Relaxed crystal structures

CuCrO4 (I-4), relaxed in r2SCAN+U:
{"group": "I-4", "cell": {"a": 6.143, "c": 4.47}, "sites": [["Cu", "2a", 0, 0, 0], ["Cr", "2c", 0, 0.5, 0.25], ["O", "8g", 0.0769, 0.2962, 0.0359]]}

CuCr2O7 (C2), relaxed in r2SCAN+U:
{"group": "C2", "cell": {"a": 7.358, "b": 8.029, "c": 4.796, "beta": 108.54}, "sites": [["Cu", "2a", 0, 0.37, 0], ["Cr", "4c", 0.1921, 0.02, 0.4163], ["O", "2b", 0, 0.9278, 0.5], ["O", "4c", 0.3698, 0.0397, 0.7229], ["O", "4c", 0.1274, 0.2042, 0.2787], ["O", "4c", 0.2472, 0.9035, 0.1879]]}

ZnCr2O7 (C2), relaxed in r2SCAN+U:
{"group": "C2", "cell": {"a": 7.227, "b": 8.069, "c": 4.801, "beta": 103.09}, "sites": [["Zn", "2a", 0, 0.362, 0], ["Cr", "4c", 0.1986, 0.0007, 0.4144], ["O", "2b", 0, 0.9065, 0.5], ["O", "4c", 0.3555, 0.0309, 0.7082], ["O", "4c", 0.1356, 0.176, 0.2617], ["O", "4c", 0.2804, 0.8798, 0.2032]]}

CuCr2O7 (C2/c), relaxed in r2SCAN+U:
{"group": "C2/c", "cell": {"a": 5.208, "b": 8.528, "c": 13.833, "beta": 93.84}, "sites": [["Cu", "4a", 0, 0, 0], ["Cr", "8f", -0.0003, 0.3288, 0.1254], ["O", "4e", 0, 0.3016, 0.25], ["O", "8f", 0.1223, 0.1724, 0.0782], ["O", "8f", 0.1741, 0.4751, 0.1019], ["O", "8f", 0.7065, 0.3575, 0.0812]]}

CuCr2O7 (P-1), relaxed in r2SCAN+U:
{"group": "P-1", "cell": {"a": 4.959, "b": 5.082, "c": 7.321, "alpha": 106.3, "beta": 91.74, "gamma": 117.43}, "sites": [["Cu", "1a", 0, 0, 0], ["Cr", "2i", 0.4252, 0.8284, 0.2497], ["O", "1f", 0.5, 0, 0.5], ["O", "2i", 0.1085, 0.8076, 0.1586], ["O", "2i", 0.2856, 0.9598, 0.8376], ["O", "2i", 0.378, 0.4825, 0.197]]}
